Relaxed structures: R3m Ga3PO7(11-20) on Pna21 MgSiN2(120)

2 cells of Ga3PO7(11-20) on 1 of MgSiN2(120), with [1-10-1] along [001]; the film is strained by +4.2% and −4.0% in the plane and +0.5% along its normal. The learned potential PET-MAD placed the film on the substrate, for up to three pairs of terminations. DFT then relaxed up to 6 Å on each side of the interface, with the rest of the substrate held and the rest of the film rigid, and the same atoms of each slab alone.

The interface (30 Ga, 28 Mg, 56 N, 70 O, 10 P and 28 Si atoms), relaxed in r2SCAN+rVV10:
222
Lattice="4.9739 0 0 0 12.3389 0 0 0 51.2" pbc="T T F"
N 3.157 0.711 6.535
N 2.899 9.668 6.728
N 3.173 3.982 6.899
Mg 4.883 6.845 6.868
Mg 4.889 9.928 6.867
Si 4.661 0.737 7.086
Si 4.768 3.778 7.141
N 2.875 6.804 7.075
N 0.399 2.252 7.506
Mg 2.466 11.441 7.523
Mg 2.424 2.225 7.588
N 0.701 5.089 7.596
Si 2.45 5.313 7.728
Si 2.456 8.383 7.709
N 0.426 11.732 7.807
N 0.693 8.348 7.955
N 3.179 8.498 9.326
N 2.852 5.16 9.445
Si 4.892 8.528 9.502
Si 4.906 11.593 9.523
Mg 4.954 2.258 9.637
Mg 4.963 5.429 9.605
N 3.19 11.806 9.583
N 2.855 2.281 9.754
N 0.39 10.07 10.213
N 0.701 0.533 10.398
Mg 2.477 6.977 10.439
Mg 2.49 10.062 10.437
Si 2.433 0.73 10.478
Si 2.424 3.819 10.478
N 0.393 7.195 10.554
N 0.692 3.832 10.701
N 3.18 4.025 12.025
N 2.87 0.667 12.184
Si 4.909 4.029 12.248
Si 4.909 7.111 12.243
Mg 4.971 0.889 12.294
N 3.18 7.307 12.348
Mg 4.971 10.129 12.271
N 2.87 10.126 12.518
N 0.383 5.571 12.96
N 0.694 8.39 13.13
Mg 2.485 2.469 13.184
Mg 2.485 5.568 13.207
Si 2.422 8.586 13.235
Si 2.422 11.668 13.23
N 0.383 2.691 13.294
N 0.694 11.672 13.453
N 3.18 11.878 14.773
N 2.87 8.52 14.932
Si 4.909 2.625 14.991
Mg 4.971 5.643 15.019
Mg 4.971 8.742 15.042
Si 4.909 11.882 14.996
N 3.18 2.821 15.096
N 2.87 5.64 15.266
N 0.383 1.085 15.708
N 0.694 3.904 15.878
Mg 2.485 10.322 15.932
Mg 2.485 1.082 15.955
Si 2.422 4.1 15.983
Si 2.422 7.182 15.978
N 0.383 10.544 16.042
N 0.694 7.186 16.201
N 3.18 7.391 17.521
N 2.87 4.034 17.68
Si 4.909 7.396 17.744
Si 4.909 10.477 17.739
Mg 4.971 1.157 17.767
Mg 4.971 4.256 17.79
N 3.18 10.674 17.844
N 2.87 1.154 18.014
N 0.383 8.938 18.456
N 0.694 11.756 18.626
Si 2.422 2.696 18.726
Mg 2.485 5.836 18.68
Mg 2.485 8.935 18.703
Si 2.422 11.953 18.731
N 0.383 6.058 18.79
N 0.694 2.7 18.949
N 3.187 2.88 20.287
N 2.877 11.915 20.427
Si 4.922 2.896 20.491
Si 4.894 6.008 20.469
Mg 4.946 9.031 20.507
Mg 0.017 12.162 20.547
N 3.163 6.205 20.604
N 2.858 9.018 20.795
N 0.397 4.464 21.14
Mg 2.485 4.447 21.4
N 0.653 7.283 21.357
Si 2.367 7.486 21.471
Si 2.398 10.591 21.474
Mg 2.548 1.332 21.569
N 0.409 1.634 21.607
N 0.672 10.564 21.63
N 3.149 10.843 23.015
Mg 0.042 4.312 23.102
N 2.73 7.382 23.217
Si 4.895 10.792 23.179
Mg 4.825 7.548 23.253
Si 0.109 1.47 23.383
N 2.934 4.558 23.492
N 3.35 1.702 23.571
N 0.555 12.247 23.862
Si 2.205 6.004 24.075
Mg 2.388 9.24 24.129
N 0.182 9.331 24.09
N 0.904 2.795 24.196
Si 2.578 3.035 24.299
N 0.529 5.931 24.287
Mg 2.535 12.274 24.368
Ga 4.578 5.04 25.609
O 3.543 3.471 25.797
O 2.839 6.114 25.753
Ga 0.165 9.555 25.922
O 2.009 9.755 26.011
O 4.425 11.272 26.228
O 0.806 5.123 27.042
O 1.22 2.229 27.216
Ga 4.474 2.557 27.205
P 2.024 6.039 27.157
O 4.222 8.503 27.234
O 3.435 0.923 27.253
O 1.582 7.456 27.485
P 4.107 11.898 27.58
Ga 2.59 9.279 27.67
O 3.058 5.594 28.138
O 3.145 10.975 28.319
O 0.341 12.187 28.451
Ga 2.169 1.859 28.72
O 3.657 3.133 28.777
Ga 0.114 7.995 28.846
O 1.216 9.496 28.916
Ga 3.732 4.791 29.716
O 0.103 6.31 29.69
Ga 1.293 11.197 29.733
O 2.389 0.406 29.912
O 1.315 2.888 29.982
O 3.78 8.804 29.955
O 2.623 5.227 31.249
O 0.136 11.397 31.249
Ga 3.599 0.082 31.252
O 4.348 1.802 31.26
P 0.52 2.804 31.253
O 4.88 4.257 31.251
Ga 1.113 6.252 31.252
O 1.861 7.971 31.26
P 3.007 8.973 31.253
O 2.393 10.426 31.251
O 1.353 2.773 32.51
O 3.84 8.943 32.51
O 2.513 0.217 32.764
Ga 3.71 4.96 32.778
O 0.026 6.386 32.764
Ga 1.223 11.13 32.778
Ga 2.47 1.875 33.688
O 3.758 3.305 33.707
Ga 4.956 8.045 33.688
O 1.271 9.474 33.707
O 2.586 5.848 33.956
O 0.099 12.017 33.956
O 3.637 1.172 35.217
O 1.38 2.142 35.215
Ga 4.843 3.167 35.219
O 0.618 4.886 35.226
P 1.763 5.889 35.219
O 1.15 7.341 35.217
O 3.867 8.312 35.215
Ga 2.356 9.336 35.219
O 3.105 11.056 35.226
P 4.25 12.058 35.219
O 2.596 5.858 36.476
O 0.109 12.027 36.476
Ga 2.467 1.875 36.744
O 3.757 3.301 36.731
Ga 4.954 8.045 36.744
O 1.27 9.471 36.731
O 2.514 0.22 37.673
Ga 3.713 4.96 37.654
O 0.027 6.389 37.673
Ga 1.226 11.13 37.654
O 1.343 2.763 37.922
O 3.83 8.932 37.922
Ga 3.599 0.082 39.185
O 4.348 1.802 39.193
P 0.52 2.804 39.185
O 4.88 4.257 39.184
O 2.623 5.227 39.182
Ga 1.113 6.252 39.185
O 1.861 7.971 39.193
P 3.007 8.973 39.185
O 2.393 10.426 39.184
O 0.136 11.397 39.182
O 1.422 2.78 40.39
O 3.909 8.95 40.39
O 2.466 0.218 40.68
Ga 3.731 4.917 40.729
O 4.952 6.387 40.68
Ga 1.244 11.087 40.729
Ga 2.557 1.946 41.591
O 3.963 3.283 41.565
Ga 0.07 8.115 41.591
O 1.476 9.453 41.565
O 2.514 5.096 42.424
O 0.027 11.265 42.424
O 4.013 1.15 42.691
O 1.526 7.319 42.691
O 1.675 2.225 43.129
Ga 0.008 2.742 43.101
O 4.162 8.394 43.129
Ga 2.495 8.912 43.101
O 0.107 5.381 43.257
P 1.518 5.927 43.276
O 2.594 11.551 43.257
P 4.005 12.096 43.276
Ga 3.558 4.761 44.206
Ga 1.071 10.931 44.206
O 4.209 3.233 44.675
O 2.178 5.862 44.685
O 1.722 9.402 44.675
O 4.665 12.031 44.685

The strained slab of R3m Ga3PO7(11-20) alone (30 Ga, 70 O and 10 P atoms), relaxed in r2SCAN+rVV10:
110
Lattice="4.9739 0 0 0 12.3389 0 0 0 33.6" pbc="T T F"
O 4.114 3.45 7.294
O 2.576 6.316 7.489
O 1.921 9.261 7.526
Ga 3.882 5.065 7.822
O 4.736 11.351 7.757
Ga 0.269 9.628 7.896
O 0.4 5.752 8.642
O 3.558 1.008 8.719
Ga 4.663 2.568 8.784
P 1.829 6.19 8.837
O 1.421 2.401 8.899
O 4.246 8.472 8.907
P 4.156 11.983 9.052
Ga 2.583 9.256 9.25
O 2.741 5.213 9.619
O 3.096 11.027 9.584
O 1.806 7.465 9.688
O 0.245 12.266 10.106
Ga 2.313 1.931 10.367
O 3.826 3.121 10.437
O 1.146 9.658 10.451
Ga 0.127 8.068 10.576
Ga 3.671 4.788 11.328
Ga 1.228 11.288 11.341
O 2.454 0.373 11.443
O 4.925 6.355 11.365
O 3.741 8.894 11.567
O 1.365 2.874 11.657
Ga 3.564 0.111 12.873
O 4.313 1.83 12.881
P 0.484 2.832 12.873
O 4.845 4.285 12.872
O 2.588 5.255 12.87
Ga 1.077 6.28 12.873
O 1.826 7.999 12.881
P 2.971 9.002 12.873
O 2.358 10.454 12.872
O 0.101 11.425 12.87
O 1.318 2.801 14.131
O 3.804 8.971 14.131
O 2.478 0.245 14.385
Ga 3.675 4.988 14.399
O 4.965 6.414 14.385
Ga 1.188 11.158 14.399
Ga 2.434 1.904 15.309
O 3.723 3.333 15.327
Ga 4.921 8.073 15.309
O 1.236 9.503 15.327
O 2.551 5.876 15.577
O 0.064 12.046 15.577
O 3.601 1.2 16.838
O 1.345 2.171 16.836
Ga 4.808 3.195 16.839
O 0.583 4.915 16.847
P 1.728 5.917 16.84
O 1.115 7.37 16.838
O 3.832 8.34 16.836
Ga 2.321 9.365 16.839
O 3.07 11.084 16.847
P 4.215 12.086 16.84
O 2.561 5.886 18.097
O 0.074 12.056 18.097
Ga 2.431 1.904 18.365
O 3.721 3.33 18.351
Ga 4.918 8.073 18.365
O 1.234 9.499 18.351
O 2.479 0.248 19.294
Ga 3.678 4.988 19.275
O 4.966 6.418 19.294
Ga 1.191 11.158 19.275
O 1.307 2.791 19.543
O 3.794 8.961 19.543
Ga 3.564 0.111 20.805
O 4.313 1.83 20.813
P 0.484 2.832 20.806
O 4.845 4.285 20.804
O 2.588 5.255 20.802
Ga 1.077 6.28 20.805
O 1.826 7.999 20.813
P 2.971 9.002 20.806
O 2.358 10.454 20.804
O 0.101 11.425 20.802
O 1.387 2.809 22.011
O 3.874 8.978 22.011
O 2.43 0.246 22.3
Ga 3.695 4.946 22.349
O 4.917 6.415 22.3
Ga 1.208 11.115 22.349
Ga 2.522 1.974 23.212
O 3.928 3.312 23.186
Ga 0.035 8.144 23.212
O 1.441 9.481 23.186
O 2.478 5.124 24.045
O 4.965 11.294 24.045
O 3.978 1.178 24.312
O 1.491 7.348 24.312
O 1.639 2.253 24.75
Ga 4.947 2.771 24.721
O 4.126 8.423 24.75
Ga 2.46 8.94 24.721
O 0.072 5.41 24.878
P 1.482 5.955 24.897
O 2.559 11.579 24.878
P 3.969 12.124 24.897
Ga 3.522 4.789 25.827
Ga 1.036 10.959 25.827
O 4.173 3.261 26.296
O 2.143 5.89 26.306
O 1.686 9.431 26.296
O 4.63 12.059 26.306

The interface (30 Ga, 28 Mg, 56 N, 70 O, 10 P and 28 Si atoms), relaxed in r2SCAN+rVV10:
222
Lattice="4.9739 0 0 0 12.3389 0 0 0 51.2" pbc="T T F"
N 3.157 0.711 6.515
N 2.899 9.668 6.708
Mg 4.883 6.845 6.848
Mg 4.889 9.928 6.847
N 3.173 3.982 6.879
Si 4.661 0.737 7.066
Si 4.768 3.778 7.121
N 2.875 6.804 7.055
N 0.399 2.252 7.486
Mg 2.466 11.441 7.503
Mg 2.424 2.225 7.568
N 0.701 5.089 7.576
Si 2.45 5.313 7.707
Si 2.456 8.383 7.689
N 0.426 11.732 7.787
N 0.693 8.348 7.935
N 3.179 8.498 9.306
N 2.852 5.16 9.425
Si 4.892 8.528 9.482
Si 4.906 11.593 9.503
Mg 4.954 2.258 9.617
Mg 4.963 5.429 9.585
N 3.19 11.806 9.563
N 2.855 2.281 9.734
N 0.39 10.07 10.193
N 0.701 0.533 10.378
Mg 2.477 6.977 10.419
Mg 2.49 10.062 10.417
Si 2.433 0.73 10.458
Si 2.424 3.819 10.458
N 0.393 7.195 10.534
N 0.692 3.832 10.681
N 3.18 4.025 12.005
N 2.87 0.667 12.164
Si 4.909 4.029 12.228
Si 4.909 7.111 12.223
Mg 4.971 0.889 12.274
N 3.18 7.307 12.328
Mg 4.971 10.129 12.251
N 2.87 10.126 12.498
N 0.383 5.571 12.94
N 0.694 8.39 13.11
Mg 2.485 2.469 13.164
Mg 2.485 5.568 13.187
Si 2.422 8.586 13.215
Si 2.422 11.668 13.21
N 0.383 2.691 13.273
N 0.694 11.672 13.433
N 3.18 11.878 14.753
N 2.87 8.52 14.912
Si 4.909 2.625 14.971
Mg 4.971 5.643 14.999
Mg 4.971 8.742 15.022
Si 4.909 11.882 14.976
N 3.18 2.821 15.076
N 2.87 5.64 15.246
N 0.383 1.085 15.688
Mg 2.485 1.082 15.935
N 0.694 3.904 15.858
Mg 2.485 10.322 15.912
Si 2.422 4.1 15.963
Si 2.422 7.182 15.958
N 0.383 10.544 16.021
N 0.694 7.186 16.181
N 3.18 7.391 17.501
Mg 4.971 1.157 17.747
N 2.87 4.034 17.66
Si 4.909 7.396 17.724
Si 4.909 10.477 17.719
Mg 4.971 4.256 17.77
N 3.18 10.674 17.824
N 2.87 1.154 17.994
N 0.383 8.938 18.436
N 0.694 11.756 18.606
Si 2.422 2.696 18.706
Mg 2.485 5.836 18.66
Mg 2.485 8.935 18.683
Si 2.422 11.953 18.711
N 0.383 6.058 18.77
N 0.694 2.7 18.929
N 3.167 2.879 20.256
N 2.916 11.863 20.394
Si 4.897 2.873 20.451
Si 4.888 5.999 20.48
Mg 0.016 8.973 20.501
Mg 0.024 12.085 20.498
N 3.147 6.139 20.642
N 2.906 8.943 20.779
N 0.353 4.439 21.145
Mg 2.4 4.378 21.376
N 0.655 7.252 21.423
Mg 2.503 1.294 21.46
N 0.386 1.54 21.45
Si 2.388 7.438 21.529
Si 2.507 10.525 21.453
N 0.778 10.513 21.584
N 3.334 10.756 22.978
Mg 4.866 4.523 23.118
Si 0.113 10.832 23.125
Si 0.054 1.536 23.183
N 3.297 1.768 23.347
N 2.76 7.351 23.27
Mg 4.934 7.768 23.462
N 0.709 0.017 23.752
N 0.769 2.925 23.817
N 3.005 4.522 24.093
Mg 2.782 0.01 24.258
Si 2.359 2.884 24.256
Si 2.13 6.092 24.313
Mg 2.577 9.242 24.258
N 0.603 9.701 24.336
N 0.459 6.019 24.365
Ga 4.224 5.234 25.592
Ga 0.518 11.066 25.71
O 2.24 2.206 25.825
O 4.027 12.195 25.792
O 2.637 6.288 25.898
O 3.322 8.77 25.936
O 0.372 7.791 27.111
O 1.87 11.349 27.139
P 4.162 8.763 27.172
P 2.08 2.55 27.34
O 4.927 5.06 27.255
Ga 1.377 6.233 27.299
O 4.754 10.201 27.328
O 2.58 3.998 27.413
Ga 3.474 12.183 27.509
O 0.688 2.44 27.943
O 2.987 1.563 28.065
O 3.358 8.679 28.446
Ga 3.712 4.775 28.747
O 2.406 6.206 28.787
Ga 1.026 10.887 28.766
O 4.782 12.307 28.84
Ga 4.849 1.706 29.578
Ga 2.365 7.841 29.716
O 1.046 9.242 29.672
O 3.736 3.242 29.836
O 4.794 5.73 29.894
O 2.275 11.744 29.906
O 3.703 0.978 31.187
O 0.986 1.948 31.185
Ga 2.496 2.973 31.188
O 1.747 4.692 31.196
P 0.602 5.695 31.189
O 1.216 7.148 31.187
O 3.472 8.118 31.185
Ga 0.009 9.143 31.188
O 4.234 10.862 31.196
P 3.089 11.864 31.189
O 4.743 5.664 32.446
O 2.256 11.834 32.446
Ga 4.873 1.681 32.714
O 3.583 3.108 32.7
Ga 2.386 7.851 32.714
O 1.096 9.277 32.7
O 4.825 0.026 33.643
Ga 3.626 4.766 33.624
O 2.338 6.196 33.643
Ga 1.139 10.936 33.624
O 1.023 2.569 33.892
O 3.51 8.739 33.892
O 2.991 1.608 35.162
P 1.846 2.61 35.155
O 2.459 4.063 35.153
O 4.716 5.033 35.151
Ga 1.253 6.058 35.154
O 0.504 7.777 35.162
P 4.333 8.78 35.155
O 4.946 10.232 35.153
O 2.229 11.203 35.151
Ga 3.74 12.227 35.154
O 1.012 2.579 36.412
O 3.499 8.749 36.412
O 4.826 0.023 36.667
Ga 3.629 4.766 36.68
O 2.339 6.192 36.667
Ga 1.142 10.936 36.68
Ga 4.87 1.682 37.59
O 3.581 3.111 37.609
Ga 2.383 7.851 37.59
O 1.095 9.28 37.609
O 4.753 5.654 37.858
O 2.266 11.823 37.858
O 3.703 0.978 39.12
O 0.986 1.948 39.118
Ga 2.496 2.973 39.121
O 1.747 4.692 39.129
P 0.602 5.695 39.121
O 1.216 7.148 39.12
O 3.472 8.118 39.118
Ga 0.009 9.143 39.121
O 4.234 10.862 39.129
P 3.089 11.864 39.121
O 4.812 5.731 40.424
O 2.325 11.901 40.424
O 3.694 3.216 40.457
O 1.207 9.385 40.457
Ga 4.861 1.682 40.703
Ga 2.374 7.851 40.703
Ga 3.665 4.72 41.483
Ga 1.178 10.889 41.483
O 2.453 6.116 41.633
O 4.94 12.286 41.633
O 1.032 2.634 41.85
O 3.519 8.804 41.85
O 3.312 1.667 42.339
O 0.825 7.836 42.339
P 2.098 2.445 42.949
P 4.585 8.615 42.949
Ga 1.171 6.155 42.978
Ga 3.658 12.324 42.978
O 4.678 5.088 43.077
O 2.191 11.258 43.077
O 2.561 3.84 43.296
O 0.074 10.009 43.296
O 1.679 1.567 44.083
O 4.167 7.736 44.083
Ga 3.437 5.812 44.151
Ga 0.95 11.982 44.151
O 1.837 6.16 44.704
O 4.324 12.329 44.704

The strained slab of R3m Ga3PO7(11-20) alone (30 Ga, 70 O and 10 P atoms), relaxed in r2SCAN+rVV10:
110
Lattice="4.9739 0 0 0 12.3389 0 0 0 33.6" pbc="T T F"
O 4.466 0.004 7.282
O 1.977 6.185 7.289
O 1.633 1.981 7.646
O 4.132 8.143 7.649
Ga 1.172 0.217 7.67
Ga 3.658 6.383 7.676
O 4.648 5.271 8.73
O 2.161 11.451 8.73
O 2.535 3.973 8.923
O 0.061 10.133 8.924
P 2.074 2.522 9.039
Ga 1.312 6.008 8.984
P 4.56 8.687 9.044
Ga 3.8 12.183 8.979
O 3.201 1.59 9.499
O 0.698 7.746 9.523
O 0.908 2.578 10.017
O 3.382 8.757 10.009
Ga 3.694 4.704 10.358
O 2.493 6.152 10.381
Ga 1.209 10.874 10.357
O 0.001 12.318 10.38
Ga 4.856 1.667 11.281
Ga 2.368 7.84 11.28
O 3.685 3.184 11.428
O 1.2 9.358 11.431
O 4.846 5.634 11.495
O 2.358 11.807 11.494
O 3.719 0.958 12.813
O 1.002 1.928 12.811
Ga 2.513 2.953 12.814
O 1.764 4.672 12.822
P 0.619 5.675 12.815
O 1.232 7.127 12.813
O 3.489 8.098 12.811
Ga 0.026 9.122 12.814
O 4.251 10.842 12.822
P 3.106 11.844 12.815
O 4.759 5.644 14.072
O 2.272 11.813 14.072
Ga 4.889 1.661 14.34
O 3.599 3.087 14.326
Ga 2.402 7.831 14.34
O 1.112 9.257 14.326
O 4.841 0.006 15.269
Ga 3.643 4.746 15.25
O 2.354 6.176 15.269
Ga 1.156 10.915 15.25
O 1.039 2.549 15.518
O 3.526 8.719 15.518
O 3.007 1.588 16.788
P 1.862 2.59 16.781
O 2.475 4.043 16.779
O 4.732 5.013 16.777
Ga 1.269 6.038 16.781
O 0.52 7.757 16.788
P 4.349 8.759 16.781
O 4.963 10.212 16.779
O 2.245 11.182 16.777
Ga 3.756 12.207 16.781
O 1.029 2.559 18.038
O 3.516 8.729 18.038
O 4.843 0.003 18.293
Ga 3.646 4.746 18.306
O 2.356 6.172 18.293
Ga 1.159 10.915 18.306
Ga 4.886 1.661 19.216
O 3.598 3.091 19.235
Ga 2.399 7.831 19.216
O 1.111 9.26 19.235
O 4.769 5.634 19.484
O 2.283 11.803 19.484
O 3.719 0.958 20.746
O 1.002 1.928 20.744
Ga 2.513 2.953 20.747
P 0.619 5.675 20.747
O 1.232 7.127 20.746
O 3.489 8.098 20.744
Ga 0.026 9.122 20.747
P 3.106 11.844 20.747
O 1.764 4.672 20.754
O 4.251 10.842 20.754
O 3.71 3.196 22.083
O 4.829 5.711 22.05
O 1.223 9.365 22.083
O 2.342 11.881 22.05
Ga 4.877 1.662 22.329
Ga 2.39 7.831 22.329
Ga 3.681 4.7 23.109
Ga 1.194 10.869 23.109
O 2.469 6.096 23.259
O 4.956 12.265 23.259
O 1.048 2.614 23.476
O 3.535 8.784 23.476
O 3.328 1.647 23.965
O 0.841 7.816 23.965
P 2.114 2.425 24.575
Ga 1.188 6.135 24.604
P 4.601 8.595 24.575
Ga 3.675 12.304 24.604
O 4.694 5.068 24.703
O 2.208 11.238 24.703
O 2.578 3.819 24.922
O 0.091 9.989 24.922
O 1.696 1.547 25.709
O 4.183 7.716 25.709
Ga 3.454 5.792 25.777
Ga 0.967 11.962 25.777
O 1.853 6.14 26.33
O 4.34 12.309 26.33
